Relaxed surfaces of RbTa8B2Te8 (Pmn21)

Miller indices refer to the conventional cell with roughly a = 4.7 Å, b = 10.6 Å, c = 21.2 Å. A slab's termination, or an adsorbate's site, needn't be the most stable one. Unless it was free, the lattice is the bulk crystal's, which may come from another functional.

A (011) slab (8 B, 4 Rb, 32 Ta and 32 Te atoms), relaxed in r2SCAN with the first 30 atoms held:
76
Lattice="4.7297 0 0 0 23.9977 0 0 0 33.2184" pbc="T T F"
Ta 2.365 5.997 12.254
Te 0 4.282 12.609
Ta 0 9.93 12.991
Ta 0 18.498 13.276
Ta 0 21.557 13.508
Ta 0 6.963 13.577
Ta 2.365 8.571 13.926
Te 2.365 11.4 13.976
Ta 2.365 19.981 13.957
Te 2.365 17.166 14.414
Te 2.365 22.695 14.797
Te 2.365 5.981 15.104
Te 0 8.949 15.641
Te 0 19.868 15.782
Te 0 1.098 17.436
Te 0 12.017 17.49
Te 2.365 14.922 18.02
Rb 0 6.632 18.428
Te 2.365 22.279 18.355
Rb 2.365 18.656 18.48
Te 2.365 3.789 18.746
Te 2.365 9.507 19.122
Ta 2.365 0.977 19.202
Ta 2.365 12.339 19.178
Ta 0 13.973 19.554
Ta 0 23.403 19.704
Ta 0 2.44 19.935
Ta 0 11.019 20.15
Te 0 16.664 20.532
Ta 2.365 14.898 20.872
Te 0 7.363 7.995
Te 0 20.485 7.969
Te 2.365 10.308 8.542
Te 2.365 17.658 8.837
Te 2.365 23.194 9.269
Rb 0 2.106 9.364
Rb 2.365 14.163 9.515
Te 2.365 4.865 9.621
Ta 2.365 7.703 9.696
Ta 2.365 20.356 9.72
Ta 0 9.32 10.05
Ta 0 18.772 10.226
Ta 0 21.805 10.471
Ta 0 6.373 10.664
Te 0 12.001 11.058
Ta 2.365 10.233 11.387
Te 0 16.237 11.552
Ta 2.365 18.05 11.685
B 1.26 8.135 11.82
B 3.47 8.135 11.82
B 1.1 20.16 11.859
B 3.63 20.16 11.859
Ta 2.365 22.281 11.993
Te 0 0.068 12.232
Te 0 20.872 21.011
Ta 2.365 22.681 21.181
B 1.109 0.802 21.343
B 3.621 0.802 21.343
B 1.271 12.782 21.317
B 3.459 12.782 21.317
Ta 2.365 2.93 21.482
Te 0 4.717 21.651
Ta 2.365 10.648 21.736
Te 0 8.935 22.087
Ta 0 14.578 22.48
Ta 0 23.133 22.747
Ta 0 2.216 22.98
Ta 0 11.607 23.084
Ta 2.365 13.219 23.43
Ta 2.365 0.626 23.453
Te 2.365 16.046 23.46
Te 2.365 21.817 23.881
Te 2.365 3.335 24.291
Te 2.365 10.627 24.56
Te 0 13.568 25.131
Te 0 0.499 25.223

A (001) slab (4 B, 2 Rb, 16 Ta and 16 Te atoms), relaxed in r2SCAN with the first 19 atoms held:
38
Lattice="4.7297 0 0 0 10.5655 0 0 0 34.7544" pbc="T T F"
Ta 0 0.576 12.308
Te 2.365 9.435 12.723
Ta 2.365 4.475 12.85
Ta 2.365 1.597 13.598
Te 0 6.064 13.755
Ta 0 3.211 13.882
Te 0 0.658 15.152
Te 2.365 3.646 15.579
Rb 2.365 7.953 16.031
Te 0 8.919 18.723
Te 2.365 5.896 19.181
Ta 2.365 8.446 20.459
Te 2.365 0.714 20.563
Ta 0 6.855 20.709
Ta 0 9.748 21.449
Te 0 4.141 21.556
Ta 2.365 5.799 22.011
B 1.276 7.905 22.546
B 3.454 7.905 22.546
Te 2.365 1.678 7.975
Te 0 4.654 8.417
Ta 0 2.118 9.659
Te 0 9.856 9.79
Ta 2.365 3.726 9.939
Ta 2.365 0.831 10.685
Te 2.365 6.436 10.786
Ta 0 4.776 11.238
B 1.076 2.664 11.762
B 3.654 2.664 11.762
Ta 2.365 9.983 23.088
Te 0 1.132 23.465
Ta 0 6.101 23.627
Ta 0 8.969 24.372
Te 2.365 4.502 24.538
Ta 2.365 7.37 24.649
Te 2.365 9.948 25.949
Te 0 6.916 26.372
Rb 0 2.578 26.563

A (012) slab (8 B, 4 Rb, 32 Ta and 32 Te atoms), relaxed in r2SCAN with the first 51 atoms held:
76
Lattice="4.7297 0 0 0 30.1791 0 0 0 34.8506" pbc="T T F"
Ta 0 22.406 12.288
Ta 2.365 18.441 12.824
Te 2.365 24.111 12.761
Te 2.365 5.635 13.498
Ta 2.365 8.46 13.455
Ta 2.365 21.409 13.603
Ta 0 10.08 13.692
Te 0 16.924 13.701
Ta 0 19.773 13.777
Ta 0 7.126 14.426
Te 0 12.777 14.617
Rb 2.365 2.236 14.756
Ta 2.365 11.015 15.002
Te 0 22.307 15.112
B 1.089 8.968 15.539
B 3.641 8.968 15.539
Te 2.365 19.321 15.536
Te 2.365 28.726 15.493
Te 0 25.801 15.903
Ta 2.365 6.92 16.059
Te 0 5.154 16.476
Ta 0 10.825 16.668
Ta 0 28.307 17.248
Te 0 0.99 17.331
Ta 0 7.847 17.409
Ta 2.365 26.637 17.405
Te 2.365 12.31 17.533
Ta 2.365 9.469 17.589
Te 2.365 23.931 18.241
Ta 2.365 29.599 18.208
Rb 0 20.984 18.486
Ta 0 25.69 18.742
Te 2.365 6.941 18.908
Te 0 15.419 19.285
B 1.276 27.73 19.283
B 3.454 27.73 19.283
Te 0 9.936 19.357
Te 2.365 18.385 19.682
Ta 0 29.803 19.832
Te 2.365 1.329 20.304
Ta 2.365 25.838 20.368
Te 2.365 13.033 21.042
Ta 2.365 15.858 20.998
Ta 2.365 28.807 21.147
Ta 0 17.478 21.235
Te 0 24.322 21.245
Ta 0 27.171 21.321
Ta 0 14.524 21.969
Te 0 20.175 22.16
Rb 2.365 9.634 22.3
Ta 2.365 18.413 22.545
Te 2.365 21.333 7.968
Te 0 18.378 8.357
Ta 0 20.888 9.681
Te 0 23.724 9.778
Ta 2.365 19.235 9.861
Te 2.365 16.525 10.697
Ta 2.365 22.212 10.653
Ta 0 18.288 11.2
Rb 0 13.81 11.263
Te 0 8.029 11.742
B 1.267 20.34 11.73
B 3.462 20.34 11.73
Te 2.365 11.008 12.123
Te 0 29.671 22.665
Te 2.365 26.714 23.047
B 1.103 16.357 23.086
B 3.626 16.357 23.086
Ta 2.365 14.295 23.592
Te 0 12.482 23.977
Ta 0 18.204 24.198
Ta 0 15.197 24.935
Ta 2.365 16.832 25.143
Te 2.365 19.668 25.095
Te 2.365 14.299 26.429
Te 0 17.265 26.862

A (010) slab (4 B, 2 Rb, 16 Ta and 16 Te atoms), relaxed in r2SCAN with the first 22 atoms held:
38
Lattice="4.7297 0 0 0 21.5467 0 0 0 28.7484" pbc="T T F"
B 1.276 0.002 11.714
B 3.454 0.002 11.714
Rb 2.365 6.517 11.762
Ta 2.365 2.089 12.254
Te 0 3.825 12.727
Ta 0 19.723 12.777
Te 2.365 9.825 13.244
Ta 0 1.099 13.557
Te 0 12.758 13.66
Te 2.365 18.169 13.716
Ta 2.365 21.013 13.798
Te 0 7.396 15.033
Ta 0 10.24 14.95
Te 2.365 1.985 15.088
Ta 2.365 11.872 15.191
Te 0 20.598 15.504
Ta 2.365 8.95 15.972
Te 2.365 14.598 16.021
Ta 0 12.863 16.494
B 1.089 10.776 17.035
B 3.641 10.776 17.035
Rb 0 17.29 16.987
Te 0 1.001 7.945
Te 2.365 19.585 8.343
Ta 2.365 0.56 9.613
Te 2.365 3.401 9.717
Ta 0 20.48 9.89
Ta 0 1.848 10.653
Te 0 17.765 10.733
Ta 2.365 19.441 11.164
Ta 0 8.668 17.585
Te 2.365 6.991 18.015
Ta 2.365 12.622 18.095
Ta 2.365 9.706 18.858
Te 0 14.174 19.031
Ta 0 11.333 19.136
Te 0 8.812 20.406
Te 2.365 11.774 20.803

A (001) slab (8 B, 4 Rb, 32 Ta and 32 Te atoms), relaxed in r2SCAN with the first 54 atoms held:
76
Lattice="9.4595 0 0 0 10.5655 0 0 0 37.4467" pbc="T T F"
Ta 2.365 8.446 12.378
Ta 7.095 8.446 12.378
Te 2.365 0.714 12.482
Te 7.095 0.714 12.482
Ta 0 6.855 12.628
Ta 4.73 6.855 12.628
Ta 0 9.748 13.368
Ta 4.73 9.748 13.368
Te 0 4.141 13.475
Te 4.73 4.141 13.475
Ta 2.365 5.799 13.929
Ta 7.095 5.799 13.929
B 1.276 7.905 14.465
B 3.454 7.905 14.465
B 6.006 7.905 14.465
B 8.183 7.905 14.465
Ta 2.365 9.989 15
Ta 7.095 9.989 15
Te 0 1.13 15.415
Te 4.73 1.13 15.415
Ta 0 6.09 15.542
Ta 4.73 6.09 15.542
Ta 0 8.968 16.291
Ta 4.73 8.968 16.291
Te 2.365 4.501 16.447
Te 7.095 4.501 16.447
Ta 2.365 7.355 16.575
Ta 7.095 7.355 16.575
Te 2.365 9.907 17.844
Te 7.095 9.907 17.844
Te 0 6.919 18.271
Te 4.73 6.919 18.271
Rb 0 2.612 18.723
Rb 4.73 2.612 18.723
Te 2.365 1.647 21.416
Te 7.095 1.647 21.416
Te 0 4.669 21.873
Te 4.73 4.669 21.873
Ta 0 2.12 23.151
Ta 4.73 2.12 23.151
Te 0 9.851 23.255
Te 4.73 9.851 23.255
Ta 2.365 3.71 23.401
Ta 7.095 3.71 23.401
Ta 2.365 0.817 24.142
Ta 7.095 0.817 24.142
Te 2.365 6.424 24.248
Te 7.095 6.424 24.248
Ta 0 4.767 24.703
Ta 4.73 4.767 24.703
B 1.089 2.66 25.238
B 3.641 2.66 25.238
B 5.818 2.66 25.238
B 8.371 2.66 25.238
Rb 2.365 7.894 8.301
Te 4.751 8.92 10.633
Te 9.438 8.92 10.633
Te 2.365 5.865 11.104
Te 7.095 5.913 11.099
Ta 0.004 0.571 25.777
Ta 4.726 0.571 25.777
Te 2.365 9.447 26.222
Te 7.095 9.439 26.174
Ta 2.365 4.478 26.317
Ta 7.095 4.481 26.318
Ta 2.365 1.596 27.069
Ta 7.095 1.601 27.07
Te 0.017 6.056 27.216
Te 4.713 6.056 27.216
Ta 0 3.208 27.347
Ta 4.729 3.208 27.347
Te 4.739 0.659 28.616
Te 9.451 0.659 28.616
Te 2.365 3.643 29.038
Te 7.095 3.663 29.05
Rb 7.095 7.953 29.348

A (101) slab (12 B, 6 Rb, 48 Ta and 48 Te atoms), relaxed in r2SCAN with the first 38 atoms held:
114
Lattice="10.5655 0 0 0 22.0597 0 0 0 29.3322" pbc="T T F"
Te 1.647 5.266 12.57
Te 8.919 16.296 12.57
Ta 3.71 7.205 12.995
Ta 6.855 18.235 12.995
Ta 0.817 7.929 13.154
Te 6.424 8.033 13.177
Ta 9.748 18.958 13.154
Te 4.141 19.063 13.177
Te 9.435 9.928 13.593
Ta 4.475 10.052 13.62
Te 1.13 20.958 13.593
Ta 6.09 21.082 13.62
Ta 1.597 10.783 13.781
Ta 8.968 21.813 13.781
Te 6.919 1.687 14.205
Te 3.646 12.717 14.205
Rb 2.612 2.129 14.302
Rb 7.953 13.159 14.302
B 2.66 8.726 14.636
B 7.905 19.756 14.636
Te 4.669 5.206 14.978
Te 5.896 16.236 14.978
Ta 2.12 6.454 15.252
Te 9.851 6.556 15.274
Ta 8.446 17.484 15.252
Te 0.714 17.586 15.274
Ta 4.767 7.97 15.584
Ta 5.799 19 15.584
Ta 0.576 9.016 15.814
Ta 9.989 20.046 15.814
Te 6.064 10.429 16.124
Te 4.501 21.459 16.124
Ta 3.211 10.553 16.152
Ta 7.355 21.583 16.152
Te 9.907 0.764 16.424
Te 0.658 11.793 16.424
B 2.66 8.259 16.763
B 7.905 19.289 16.763
Te 5.591 9.542 7.06
Te 4.975 20.572 7.06
Te 1.746 6.862 7.285
Te 8.82 17.891 7.285
Te 0.391 0.082 7.49
Te 10.174 11.112 7.49
Te 7.084 2.291 8.145
Te 3.481 13.321 8.145
Ta 3.783 8.181 8.53
Ta 6.782 19.211 8.53
Ta 0.751 8.964 8.709
Ta 9.815 19.994 8.709
Ta 4.489 10.981 9.064
Ta 6.077 22.011 9.064
Rb 2.407 3.269 9.175
Rb 8.159 14.298 9.175
Ta 8.995 0.72 9.257
Ta 1.57 11.75 9.257
B 2.649 9.771 9.785
B 7.917 20.801 9.785
Te 4.742 6.224 10.228
Te 5.823 17.254 10.228
Te 9.747 7.653 10.541
Te 0.819 18.683 10.541
Ta 2.121 7.531 10.688
Ta 8.445 18.561 10.688
Ta 4.645 8.98 11.053
Ta 5.921 20.01 11.053
Te 4.452 0.45 11.241
Te 6.113 11.48 11.241
Ta 0.664 10.002 11.276
Ta 9.902 21.032 11.276
Ta 7.383 0.402 11.565
Te 9.929 1.861 11.593
Ta 3.183 11.432 11.565
Te 0.637 12.89 11.593
B 2.645 9.202 12.377
B 7.92 20.232 12.377
Te 1.632 4.238 17.299
Te 8.933 15.268 17.299
Ta 3.707 6.213 17.57
Ta 6.859 17.242 17.57
Ta 0.842 6.956 17.728
Ta 9.724 17.986 17.728
Te 6.424 6.968 17.868
Te 4.141 17.998 17.868
Ta 4.487 9.047 18.198
Ta 6.078 20.077 18.198
Te 9.432 8.924 18.269
Ta 1.598 9.793 18.342
Te 1.133 19.953 18.269
Ta 8.968 20.823 18.342
Te 6.902 0.677 18.87
Te 3.663 11.707 18.87
B 2.655 7.779 19.013
B 7.911 18.809 19.013
Rb 2.695 1.018 19.333
Rb 7.871 12.048 19.333
Ta 2.111 5.548 19.838
Ta 8.455 16.578 19.838
Te 4.549 4.234 19.968
Te 6.016 15.263 19.968
Ta 4.68 6.997 20.117
Ta 5.885 18.026 20.117
Te 9.965 5.573 20.287
Ta 0.622 8.039 20.347
Te 0.6 16.602 20.287
Ta 9.944 19.069 20.347
Ta 3.188 9.513 20.653
Ta 7.377 20.542 20.653
B 2.655 7.393 20.893
B 7.91 18.423 20.893
Te 5.931 9.285 21.03
Te 4.634 20.315 21.03
Te 0.73 10.655 21.248
Te 9.836 21.685 21.248

A (112) slab (12 B, 6 Rb, 48 Ta and 48 Te atoms), relaxed in r2SCAN with the first 52 atoms held:
114
Lattice="11.5758 0 0 3.865 23.2121 0 0 0 29.7355" pbc="T T F"
Ta 10.135 9.042 12.257
Ta 8.898 17.499 12.258
Ta 9.646 4.527 13.004
Te 2.965 5.695 13.041
Ta 4.327 17.818 12.973
B 6.694 18.364 13.048
Ta 8.185 20.331 13.049
Te 6.315 22.48 13.009
B 10.584 6.752 13.063
Ta 12.762 7.91 13.07
Ta 8.237 7.197 13.394
Ta 6.742 15.975 13.399
Te 14.718 20.352 13.417
Te 11.972 2.954 13.495
Te 12.005 10.569 13.771
Te 10.675 19.104 13.758
Te 8.248 2.186 14.182
Te 13.423 16.845 14.179
Te 8.312 9.824 14.483
Te 9.329 15.641 14.513
Ta 5.747 20.037 14.547
Ta 12.061 5.566 14.585
Ta 7.49 4.842 14.882
B 9.694 6.013 14.907
Te 5.713 7.038 14.905
Te 6.208 13.489 14.937
Ta 4.325 15.646 14.893
B 5.804 17.625 14.893
Ta 10.641 8.257 14.978
Ta 8.151 18.175 14.96
Rb 4.36 10.334 15.573
Rb 12.028 21.949 15.551
Ta 10.131 3.715 15.703
Ta 3.626 18.468 15.687
Te 5.126 3.449 15.975
Te 1.67 7.705 16.013
Te 2.483 13.571 15.964
Te 8.076 20.827 15.987
Ta 8.203 7.436 16.265
Ta 6.965 15.894 16.265
Ta 7.713 2.922 17.011
Te 1.032 4.089 17.048
Ta 13.97 16.212 16.98
Te 4.383 20.875 17.016
B 8.651 5.147 17.07
Ta 10.829 6.304 17.078
B 4.761 16.758 17.055
Ta 6.253 18.725 17.056
Ta 6.304 5.591 17.401
Ta 4.81 14.369 17.406
Te 12.785 18.746 17.424
Te 10.04 1.348 17.503
Te 6.62 17.072 7.647
Te 9.341 6.841 7.667
Ta 11.603 6.164 9.06
Ta 6.296 19.405 9.056
Te 2.397 4.793 9.236
Te 5.313 21.992 9.209
Ta 10.216 8.745 9.445
Ta 8.626 17.639 9.43
B 12.347 8.193 9.488
B 8.42 19.83 9.473
Te 10.234 3.839 10.09
Te 3.794 18.486 10.078
Te 11.268 17.445 10.239
Te 10.406 11.397 10.25
Ta 7.672 21.552 10.614
Ta 2.336 7.156 10.65
Te 7.678 8.636 10.79
Te 8.177 15.17 10.797
Ta 9.434 6.435 10.94
Ta 6.219 17.252 10.932
Ta 12.516 9.768 11.017
Ta 10.001 19.772 11.004
B 11.534 7.527 11.081
B 7.641 19.143 11.074
Rb 10.358 0.286 11.379
Rb 6.685 11.974 11.572
Ta 5.532 20.054 11.72
Te 10.088 22.465 11.678
Ta 12.049 5.312 11.753
Te 3.611 9.373 11.753
Te 7.04 5.045 11.944
Te 4.428 15.151 11.931
Te 10.006 8.9 17.943
Te 8.708 17.423 17.86
Ta 10.066 4.015 18.512
Ta 3.856 18.413 18.496
Ta 5.546 3.303 18.703
Te 6.213 8.118 18.825
Ta 2.381 14.097 18.833
B 3.877 16.047 18.811
Te 6.147 0.628 18.884
Ta 8.648 6.531 18.931
Ta 6.162 16.552 18.934
Te 4.085 11.864 19.024
Te 7.187 13.98 19.041
B 7.648 4.283 19.055
Ta 8.357 2.105 19.574
Rb 2.396 8.325 19.623
Ta 13.396 16.847 19.698
Rb 10.147 20.101 19.907
Ta 6.22 5.739 20.224
Te 6.129 19.059 20.2
Te 3.754 4.588 20.293
Ta 4.662 14.329 20.267
Te 11.119 5.945 20.377
Te 11.851 14.731 20.398
Ta 4.172 17.15 20.996
Te 13.927 19.278 20.995
Ta 8.842 4.585 21.051
Te 9.285 2.126 22.097
Te 7.187 5.893 22.735
Te 4.395 15.188 22.82

A (112) slab (20 B, 10 Rb, 80 Ta and 80 Te atoms), relaxed in r2SCAN with the first 52 atoms held:
190
Lattice="11.5758 0 0 3.865 23.2121 0 0 0 37.7498" pbc="T T F"
Ta 8.203 7.436 16.265
Ta 6.965 15.894 16.265
Ta 7.713 2.922 17.011
Te 1.032 4.089 17.048
Ta 13.97 16.212 16.98
Te 4.383 20.875 17.016
B 8.651 5.147 17.07
Ta 10.829 6.304 17.078
B 4.761 16.758 17.055
Ta 6.253 18.725 17.056
Ta 6.304 5.591 17.401
Ta 4.81 14.369 17.406
Te 12.785 18.746 17.424
Te 10.04 1.348 17.503
Te 10.073 8.963 17.778
Te 8.742 17.498 17.765
Te 6.315 0.58 18.19
Te 11.491 15.239 18.186
Te 6.379 8.218 18.49
Te 7.396 14.035 18.52
Ta 10.129 3.96 18.592
Ta 3.814 18.431 18.554
Ta 5.558 3.236 18.889
B 7.762 4.407 18.915
Te 3.781 5.433 18.912
Te 4.275 11.884 18.944
Ta 2.392 14.04 18.9
B 3.872 16.019 18.9
Ta 8.709 6.652 18.986
Ta 6.219 16.569 18.968
Rb 2.428 8.728 19.58
Rb 10.095 20.343 19.558
Ta 8.198 2.109 19.711
Ta 13.27 16.862 19.694
Te 3.194 1.844 19.982
Te 11.313 6.1 20.021
Te 12.126 11.965 19.972
Te 6.144 19.222 19.994
Ta 6.27 5.831 20.272
Ta 5.033 14.288 20.273
Ta 5.781 1.316 21.018
Ta 12.037 14.606 20.987
Te 14.026 19.269 21.023
Te 10.676 2.483 21.055
B 6.719 3.541 21.077
Ta 8.897 4.699 21.085
B 2.829 15.153 21.063
Ta 4.32 17.119 21.064
Ta 4.372 3.985 21.408
Ta 2.877 12.764 21.414
Te 10.853 17.14 21.431
Te 11.972 22.955 21.51
Te 9.309 6.845 7.698
Te 6.613 17.123 7.71
Ta 11.581 6.173 9.091
Ta 6.296 19.475 9.109
Te 2.405 4.847 9.221
Te 5.339 22.068 9.251
B 12.302 8.209 9.528
Ta 10.17 8.748 9.484
Ta 8.635 17.694 9.475
B 8.42 19.882 9.534
Te 10.246 3.84 10.097
Te 3.795 18.538 10.115
Te 11.285 17.523 10.226
Te 10.363 11.405 10.268
Ta 2.314 7.191 10.667
Ta 7.68 21.602 10.676
Te 7.634 8.626 10.815
Te 8.185 15.217 10.82
Ta 9.409 6.431 10.935
Ta 6.221 17.293 10.925
Ta 12.476 9.783 11.047
B 11.509 7.537 11.132
B 7.635 19.193 11.138
Ta 10.002 19.807 11.061
Rb 10.294 0.301 11.403
Rb 6.68 12.002 11.552
Te 3.589 9.425 11.727
Ta 5.524 20.115 11.747
Te 10.099 22.499 11.737
Ta 12.054 5.313 11.759
Te 4.439 15.18 11.926
Te 7.051 5.034 11.957
Ta 10.068 9.04 12.3
Ta 8.868 17.534 12.322
Ta 9.651 4.534 13.001
Te 2.995 5.725 13.003
B 10.614 6.796 12.991
Ta 4.345 17.832 12.98
B 6.733 18.434 12.978
Te 6.345 22.541 13.023
Ta 12.745 7.912 13.138
Ta 8.177 20.353 13.149
Ta 8.234 7.186 13.401
Ta 6.751 16.012 13.386
Te 14.699 20.377 13.429
Te 11.983 2.943 13.488
Te 11.988 10.6 13.74
Te 10.701 19.149 13.749
Te 8.263 2.179 14.17
Te 13.427 16.827 14.17
Te 8.283 9.838 14.493
Te 9.343 15.644 14.501
Ta 12.042 5.571 14.584
Ta 5.746 20.036 14.564
Ta 7.492 4.838 14.887
B 9.671 5.994 14.949
Te 5.711 7.044 14.921
Te 6.215 13.496 14.92
Ta 4.326 15.651 14.89
B 5.784 17.612 14.934
Ta 10.623 8.245 14.974
Ta 8.14 18.185 14.972
Rb 4.33 10.357 15.459
Rb 12.044 21.983 15.558
Ta 10.128 3.716 15.71
Ta 3.627 18.465 15.682
Te 5.124 3.446 15.972
Te 1.673 7.719 16.027
Te 2.485 13.567 15.966
Te 8.077 20.849 16.039
Te 8.134 7.356 21.812
Te 6.791 15.893 21.794
Te 9.526 13.588 22.174
Te 8.216 22.141 22.251
Te 4.44 6.622 22.529
Ta 8.157 2.364 22.585
Te 5.455 12.403 22.558
Ta 13.455 16.791 22.566
Ta 3.633 1.638 22.847
Ta 12.03 12.426 22.842
B 13.475 14.394 22.937
B 5.79 2.768 22.962
Te 1.821 3.837 22.989
Ta 6.762 5.006 22.977
Te 2.286 10.21 23.025
Ta 4.248 14.945 22.969
Rb 11.893 7.111 23.639
Ta 11.292 15.273 23.647
Ta 6.294 0.492 23.68
Rb 7.953 18.679 23.718
Te 1.128 0.193 24.06
Te 9.36 4.479 24.082
Te 9.957 10.3 24.074
Te 4.197 17.595 24.053
Ta 4.343 4.244 24.246
Ta 3.055 12.668 24.236
B 4.883 2.014 24.813
Ta 10.183 13.022 24.917
B 12.512 13.638 24.86
Ta 7.743 23.016 24.966
Ta 6.966 3.091 25.076
Ta 13.959 15.511 25.076
Te 12.05 17.637 25.064
Te 8.707 0.853 25.173
Ta 2.547 2.355 25.348
Ta 12.462 11.247 25.338
Te 8.722 15.334 25.496
Te 9.985 21.241 25.673
Te 6.146 5.684 25.941
Te 4.79 14.181 25.877
Ta 6.137 0.793 26.49
Ta 11.491 15.158 26.486
Ta 1.687 0.052 26.724
Ta 10.04 10.846 26.748
Te 2.351 4.9 26.768
Ta 4.795 3.299 26.885
Te 3.354 10.707 26.856
B 11.47 12.77 26.91
Ta 13.781 13.326 26.878
B 3.755 1.063 27.081
Te 5.926 20.631 27.347
Ta 8.226 22.088 27.591
Rb 10.127 4.906 27.695
Ta 9.429 13.633 27.668
Te 11.303 8.661 27.81
Rb 6.14 16.86 27.98
Ta 2.361 2.549 28.189
Ta 12.571 11.055 28.158
Te 7.877 11.494 28.238
Te 13.761 15.801 28.211
Te 11.51 1.338 28.355
Te 7.235 2.705 28.367
Ta 4.954 1.385 29.044
Ta 11.82 13.876 28.969
Te 10.023 16.028 28.986
Te 9.183 22.138 30.105
Te 3.341 2.793 30.688
Te 12.376 11.897 30.716

A (111) slab (12 B, 6 Rb, 48 Ta and 48 Te atoms), relaxed in r2SCAN with the first 48 atoms held:
114
Lattice="11.5758 0 0 1.9325 21.9749 0 0 0 29.6742" pbc="T T F"
Rb 10.095 2.268 12.625
Ta 1.186 9.987 12.747
Ta 8.151 20.424 12.733
Te 9.329 17.851 12.755
B 5.804 19.871 12.767
B 10.584 8.847 12.95
Te 12.005 12.729 12.951
Te 2.965 7.803 13.121
Ta 4.325 17.925 13.128
Ta 8.237 9.344 13.194
Te 6.144 1.244 13.259
Ta 9.646 6.649 13.298
Ta 3.626 20.844 13.394
Te 6.208 15.813 13.564
Te 8.312 12.126 13.786
Te 11.972 5.191 14.068
Te 2.45 1.478 14.262
Ta 6.965 18.419 14.432
Ta 10.641 10.676 14.559
Te 2.483 16.08 14.56
Ta 12.061 7.958 14.663
Te 5.713 9.464 14.709
Ta 6.253 21.347 14.694
Rb 4.36 12.826 14.765
Te 8.248 4.561 14.884
B 9.694 8.456 14.899
Ta 7.49 7.3 15.087
Ta 2.394 18.862 15.076
B 4.761 19.413 15.051
Te 12.785 21.435 15.051
Te 8.742 20.27 15.614
Te 1.67 10.322 15.677
Ta 4.81 17.128 15.832
Ta 8.203 10.103 15.974
Ta 10.131 6.342 16.1
Ta 3.814 21.331 16.219
Te 5.126 6.13 16.416
Te 11.491 18.126 16.44
Rb 8.163 1.42 16.858
Ta 10.829 9.139 16.979
Te 7.396 17.003 16.988
B 3.872 19.023 17
Ta 6.219 19.576 16.966
B 8.651 7.999 17.183
Te 10.073 11.881 17.183
Te 1.032 6.955 17.354
Ta 6.304 8.496 17.427
Ta 2.392 17.077 17.36
Te 5.262 20.256 6.976
Te 9.303 7.977 7.659
Te 8.607 17.549 8.219
Te 5.295 1.844 8.641
Ta 10.215 10.171 9.039
Ta 6.295 18.771 8.971
Ta 11.577 7.545 9.133
B 12.336 9.613 9.179
Ta 5.628 21.715 9.219
Te 10.479 12.926 9.274
Te 2.376 6.217 9.551
Te 4.55 16.941 10.045
Te 7.67 10.338 10.367
Ta 12.522 11.434 10.398
Rb 7.189 14.026 10.354
Ta 8.852 19.179 10.371
Te 10.634 21.238 10.392
Te 1.368 0.393 10.51
Ta 2.329 8.802 10.499
Ta 6.186 0.28 10.639
Te 10.228 5.442 10.551
B 6.814 20.306 10.676
Ta 9.419 8.157 10.922
B 11.525 9.254 10.868
Ta 4.434 19.719 10.912
Te 3.615 11.181 11.165
Ta 6.7 18.029 11.665
Ta 10.101 10.936 11.778
Ta 12.043 7.19 11.925
Ta 3.804 0.111 12.043
Te 7.046 6.968 12.149
Te 1.897 19 12.075
Te 4.222 0.435 17.488
Ta 7.734 5.82 17.509
Ta 13.275 20.015 17.579
Te 4.239 14.946 17.915
Te 6.137 11.136 18.289
Te 0.506 0.638 18.537
Ta 5.022 17.605 18.614
Ta 8.71 9.792 18.738
Te 9.907 4.353 18.831
Ta 10.083 7.105 18.826
Ta 4.353 20.511 18.882
B 7.798 7.628 19.031
Rb 2.375 11.685 19.134
Te 12.079 15.279 19.132
B 2.927 18.621 19.065
Te 6.264 3.769 19.199
Ta 5.587 6.486 19.242
Ta 12.135 18.055 19.238
Te 10.847 20.513 19.518
Te 6.796 19.393 19.929
Te 11.294 9.314 20.041
Ta 2.876 16.375 20.042
Ta 6.404 9.062 20.292
Ta 1.936 20.45 20.34
Ta 7.925 5.712 20.389
B 2.118 18.304 20.778
Rb 5.382 0.823 21.086
Te 4.1 7.824 21.065
Ta 4.247 18.752 21.109
Ta 8.881 8.342 21.159
Te 8.079 10.96 21.46
Te 5.158 16.194 21.558
Te 4.01 21.394 21.926
Te 8.415 6.398 22.968
